Relaxed surfaces of Y2AuGa3 (P3m1)

Miller indices refer to the conventional cell with roughly a = 4.5 Å, c = 7.2 Å. A slab's termination, or an adsorbate's site, needn't be the most stable one. Unless it was free, the lattice is the bulk crystal's, which may come from another functional.

A (01-12) slab (5 Au, 15 Ga and 10 Y atoms), relaxed in r2SCAN with the first 8 atoms held:
30
Lattice="4.4415 0 0 0 10.5948 0 0 0 27.2558" pbc="T T F"
Ga 2.221 8.118 11.671
Ga 2.221 10.449 12.94
Au 0 4.758 13.355
Y 2.221 2.805 13.553
Y 0 7.991 13.67
Ga 2.221 6.011 13.896
Ga 0 0.316 14.316
Ga 0 2.647 15.584
Ga 2.221 4.285 8.102
Y 0 2.219 8.219
Y 2.221 7.645 8.305
Au 0 9.537 8.443
Ga 2.221 0.164 8.595
Ga 0 5.323 9.001
Au 2.221 2.201 10.357
Ga 0 7.605 10.356
Y 0 0.131 11.038
Ga 0 3.285 11.139
Y 2.221 5.294 11.09
Au 2.221 7.527 15.999
Y 0 5.513 16.171
Y 2.221 0.07 16.272
Ga 0 8.562 16.831
Ga 2.221 3.104 16.92
Ga 2.221 5.342 18.34
Au 0 0.044 18.44
Y 2.221 8.467 18.925
Y 0 3.086 18.985
Ga 2.221 1.215 19.147
Ga 0 6.424 19.138

A (10-12) slab (5 Au, 15 Ga and 10 Y atoms), relaxed in r2SCAN with the first 8 atoms held:
30
Lattice="4.4415 0 0 0 10.5948 0 0 0 27.101" pbc="T T F"
Ga 2.221 7.296 11.517
Au 2.221 5.112 12.94
Ga 0 0.208 13.355
Y 0 7.414 13.506
Y 2.221 2.228 13.623
Ga 2.221 9.403 13.741
Ga 0 4.503 14.161
Au 0 2.319 15.584
Au 2.221 0.296 7.983
Ga 0 5.726 8
Y 0 2.402 8.246
Y 2.221 7.679 8.285
Ga 2.221 4.422 8.425
Ga 0 10.023 8.751
Au 0 7.909 10.279
Ga 2.221 2.954 10.674
Y 2.221 10.194 10.881
Y 0 4.989 10.972
Ga 0 1.606 11.123
Ga 2.221 7.992 16.023
Y 2.221 4.653 16.134
Y 0 10.051 16.22
Ga 0 6.67 16.479
Ga 2.221 1.724 16.852
Au 2.221 10.108 18.29
Ga 0 5.075 18.646
Y 0 1.824 18.828
Y 2.221 7.082 18.935
Ga 2.221 3.77 19.033
Ga 0 9.088 19.141

A (11-20) slab (5 Au, 15 Ga and 10 Y atoms), relaxed in r2SCAN with the first 6 atoms held:
30
Lattice="7.2848 0 0 0 7.693 0 0 0 24.1831" pbc="T T F"
Y 0.017 0 12.092
Y 3.498 0 12.092
Ga 1.973 2.564 12.092
Ga 5.037 2.564 12.092
Au 1.504 5.129 12.092
Ga 5.719 5.129 12.092
Ga 2.138 2.437 7.465
Ga 5.735 5.171 7.518
Ga 5.01 2.509 7.59
Y 7.244 0.132 7.667
Y 3.609 7.611 7.714
Au 1.387 4.966 7.755
Y 7.216 3.792 9.847
Y 3.521 3.865 9.825
Ga 1.929 6.43 9.847
Au 1.556 1.292 9.883
Ga 5.579 1.282 9.9
Ga 5.188 6.39 9.891
Au 1.556 1.292 14.3
Ga 5.579 1.282 14.284
Y 7.216 3.792 14.336
Ga 1.929 6.43 14.336
Ga 5.188 6.39 14.292
Y 3.521 3.865 14.358
Au 1.387 4.966 16.428
Y 7.244 0.132 16.516
Y 3.609 7.611 16.469
Ga 5.01 2.509 16.593
Ga 2.138 2.437 16.718
Ga 5.735 5.171 16.665

A (12-32) slab (8 Au, 24 Ga and 16 Y atoms), relaxed in r2SCAN with the first 20 atoms held:
48
Lattice="8.532 0 0 3.9077 10.8031 0 0 0 25.4546" pbc="T T F"
Y 7.39 4.076 10.664
Y 9.207 9.419 10.724
Ga 2.84 0.303 10.839
Ga 4.3 5.493 11.053
Ga 7.195 1.254 11.701
Au 8.66 6.446 11.913
Y 6.234 8.147 12.014
Y 4.143 2.686 12.074
Ga 1.684 4.373 12.189
Ga 11.676 9.563 12.404
Ga 6.039 5.324 13.051
Au 7.504 10.516 13.263
Y 1.17 1.414 13.364
Y 2.987 6.757 13.424
Ga 9.06 8.443 13.539
Ga 6.613 2.831 13.754
Ga 4.883 9.394 14.401
Au 2.44 3.784 14.613
Y 8.546 5.484 14.715
Y 6.455 0.024 14.774
Ga 9.108 10.157 7.74
Ga 8.672 2.626 8.049
Au 7.403 4.851 8.065
Y 3.003 1.422 8.182
Y 5.085 6.926 8.224
Ga 10.573 8.013 8.303
Ga 4.801 3.938 8.832
Au 6.612 9.285 9.017
Ga 8.06 7.102 9.212
Y 3.848 10.634 9.237
Y 1.888 5.194 9.283
Ga 5.634 1.495 9.611
Au 1.232 2.331 10.528
Ga 3.558 7.922 10.487
Ga 4.01 1.781 14.865
Ga 5.631 6.957 14.959
Ga 8.159 2.563 15.816
Au 9.827 7.849 16.033
Y 5.288 4.246 16.184
Y 7.367 9.65 16.213
Ga 0.475 0.133 16.566
Ga 2.533 5.559 16.615
Ga 7.092 6.814 17.139
Au 5.014 1.227 17.169
Y 4.088 7.992 17.191
Y 2.208 2.612 17.304
Ga 8.478 4.623 17.593
Ga 10.411 9.986 17.605

A (21-32) slab (8 Au, 24 Ga and 16 Y atoms), relaxed in r2SCAN with the first 22 atoms held:
48
Lattice="8.532 0 0 -3.9077 10.8031 0 0 0 25.3756" pbc="T T F"
Ga 3.649 0.264 10.563
Y -0.675 3.941 10.64
Y -2.766 9.401 10.699
Ga 5.388 2.259 10.76
Ga 2.94 7.872 10.974
Au 1.028 1.386 11.701
Ga -1.414 6.997 11.913
Y 4.61 5.331 12.05
Y 2.794 10.674 11.99
Ga 0.324 8.992 12.11
Ga 1.784 3.802 12.325
Au 4.496 8.119 13.051
Ga 5.962 2.926 13.263
Y 1.638 6.603 13.34
Y 3.454 1.261 13.4
Ga -0.832 4.921 13.46
Ga -3.28 10.534 13.675
Au 3.34 4.049 14.401
Ga 0.898 9.659 14.613
Y 0.481 2.533 14.69
Ga 6.544 0.851 14.811
Y -1.61 7.993 14.75
Ga -2.765 8.561 7.847
Au -0.312 3.108 7.965
Ga 0.535 5.53 8.12
Y 3.463 6.604 8.122
Y 5.672 1.024 8.199
Ga -1.328 10.72 8.182
Au 3.264 9.435 8.91
Ga 5.042 4.183 9.043
Ga -0.027 0.863 9.206
Y 0.424 8.239 9.187
Y 2.395 2.756 9.258
Ga -1.946 6.347 9.25
Au 2.032 5.511 10.411
Ga 4.081 6.458 15.031
Au 2.137 0.035 15.813
Ga -0.302 5.629 16.139
Y 5.789 3.777 16.177
Y 4.002 9.269 16.168
Ga 1.31 7.794 16.316
Ga 2.924 2.442 16.626
Au 5.736 6.751 17.004
Y 2.603 5.321 17.207
Y 4.7 0.029 17.342
Ga 7.362 1.352 17.268
Ga 0.368 3.423 17.495
Ga -1.343 8.779 17.676

A (0001) slab (2 Au, 6 Ga and 4 Y atoms), relaxed in r2SCAN with the first 5 atoms held:
12
Lattice="4.4415 0 0 -2.2208 3.8465 0 0 0 28.2865" pbc="T T F"
Ga 2.221 1.282 12.67
Ga 0 2.564 13.352
Y 0 0 14.935
Au 0 2.564 16.422
Ga 2.221 1.282 16.891
Y 0 0 7.666
Au 0 2.564 8.95
Ga 2.221 1.282 9.557
Y 0 0 11.142
Y 0 0 18.454
Ga 2.221 1.282 19.942
Ga 0 2.564 20.144

A (10-11) slab (10 Au, 30 Ga and 20 Y atoms), relaxed in r2SCAN with the first 30 atoms held:
60
Lattice="8.532 0 0 -2.3121 8.5769 0 0 0 32.3072" pbc="T T F"
Ga 6.748 1.819 12.404
Ga 5.592 6.108 12.404
Y 3.922 3.357 12.625
Y 2.766 7.646 12.625
Ga 2.571 0.693 13.019
Ga 1.414 4.981 13.019
Ga 0.832 2.524 13.835
Ga -0.324 6.813 13.835
Y 6.894 4.159 14.25
Y 5.738 8.447 14.25
Au 5.192 1.4 14.453
Au 4.036 5.688 14.453
Ga 4.436 3.496 15.806
Ga 3.28 7.784 15.806
Y 2.766 0.746 16.026
Y 1.61 5.034 16.026
Ga 0.258 2.37 16.421
Ga -0.898 6.658 16.421
Ga 7.052 4.201 17.236
Ga 5.896 8.49 17.236
Y 5.738 1.547 17.652
Y 4.582 5.835 17.652
Au 2.88 3.076 17.854
Au 1.724 7.365 17.854
Ga 3.28 0.884 19.207
Ga 2.124 5.173 19.207
Y 0.454 2.422 19.427
Y -0.702 6.711 19.427
Ga 6.478 4.046 19.822
Ga 5.322 8.335 19.822
Au -1.001 6.63 8.049
Ga 0.61 0.342 8.941
Ga -0.454 4.302 8.947
Y 4.98 5.953 9.205
Y 6.224 1.671 9.252
Ga 3.728 3.295 9.545
Ga 2.538 7.598 9.526
Ga 3.155 0.864 10.237
Ga 2.008 5.132 10.258
Y 0.73 2.495 10.924
Y -0.449 6.784 10.896
Au 6.379 4.025 11.056
Au 5.223 8.303 11.056
Ga 4.761 5.897 20.627
Ga 5.967 1.595 20.66
Y 3.518 3.232 21.036
Y 2.284 7.532 21.07
Au 1.731 0.445 21.265
Au 0.551 4.772 21.256
Ga 1.085 2.593 22.575
Y 6.623 4.286 22.805
Ga -0.172 6.859 22.786
Y 5.561 8.208 22.807
Ga 4.146 5.729 23.218
Ga 5.436 1.454 23.3
Ga 3.802 3.333 24.097
Ga 2.553 7.58 24.119
Y 2.585 0.76 24.284
Au 7.843 2.115 24.307
Y 1.437 4.923 24.285

A (10-12) slab (10 Au, 30 Ga and 20 Y atoms), relaxed in r2SCAN with the first 22 atoms held:
60
Lattice="8.8831 0 0 0 10.5948 0 0 0 28.5238" pbc="T T F"
Au 2.221 5.112 12.94
Au 6.662 5.112 12.94
Ga 0 0.208 13.355
Ga 4.442 0.208 13.355
Y 0 7.414 13.506
Y 4.442 7.414 13.506
Y 2.221 2.228 13.623
Y 6.662 2.228 13.623
Ga 2.221 9.403 13.741
Ga 6.662 9.403 13.741
Ga 0 4.503 14.161
Ga 4.442 4.503 14.161
Au 0 2.319 15.584
Au 4.442 2.319 15.584
Ga 2.221 8.01 16
Ga 6.662 8.01 16
Y 2.221 4.621 16.151
Y 6.662 4.621 16.151
Y 0 10.029 16.268
Y 4.442 10.029 16.268
Ga 0 6.61 16.386
Ga 4.442 6.61 16.386
Au 2.221 0.144 8.007
Ga 0 5.682 7.998
Ga 4.442 5.681 7.997
Y 0.007 2.377 8.29
Y 4.436 2.374 8.292
Ga 6.662 4.333 8.328
Y 2.219 7.64 8.261
Y 6.664 7.61 8.302
Ga 2.222 4.368 8.388
Ga 4.58 10.063 8.738
Ga 8.745 10.069 8.744
Au 0.011 7.902 10.247
Au 4.43 7.899 10.243
Ga 2.22 2.92 10.653
Ga 6.663 2.938 10.658
Y 6.661 10.178 10.844
Y 2.222 10.142 10.897
Y 4.445 4.972 10.976
Y 8.88 4.973 10.972
Ga 4.452 1.578 11.127
Ga 8.873 1.579 11.126
Ga 2.221 7.246 11.457
Ga 6.662 7.26 11.465
Ga 2.211 1.715 16.838
Ga 6.672 1.715 16.839
Au 2.2 10.197 18.379
Au 6.681 10.193 18.377
Ga -0.001 5.066 18.566
Ga 4.44 5.08 18.622
Y 0 1.925 18.837
Y 4.441 1.889 18.813
Y 2.418 7.187 18.879
Y 6.464 7.185 18.88
Ga 2.232 3.811 19.066
Ga 6.65 3.812 19.065
Ga 4.44 9.284 19.246
Ga 0 9.34 19.375
Au 8.882 6.999 20.377
